Relaxed crystal structures

ZnIn2SnN4 (I-42m), relaxed in r2SCAN:
{"group": "I-42m", "cell": {"a": 4.874, "c": 9.788}, "sites": [["Zn", "2a", 0, 0, 0], ["In", "4d", 0, 0.5, 0.25], ["Sn", "2b", 0, 0, 0.5], ["N", "8i", 0.2506, 0.2506, 0.3821]]}

ZnIn2SiN4 (I-42m), relaxed in r2SCAN:
{"group": "I-42m", "cell": {"a": 4.713, "c": 9.175}, "sites": [["Zn", "2a", 0, 0, 0], ["In", "4d", 0, 0.5, 0.25], ["Si", "2b", 0, 0, 0.5], ["N", "8i", 0.2205, 0.2205, 0.394]]}

MgIn2SnN4 (I-42m), relaxed in r2SCAN:
{"group": "I-42m", "cell": {"a": 4.92, "c": 9.763}, "sites": [["Mg", "2a", 0, 0, 0], ["In", "4d", 0, 0.5, 0.25], ["Sn", "2b", 0, 0, 0.5], ["N", "8i", 0.2477, 0.2477, 0.3812]]}
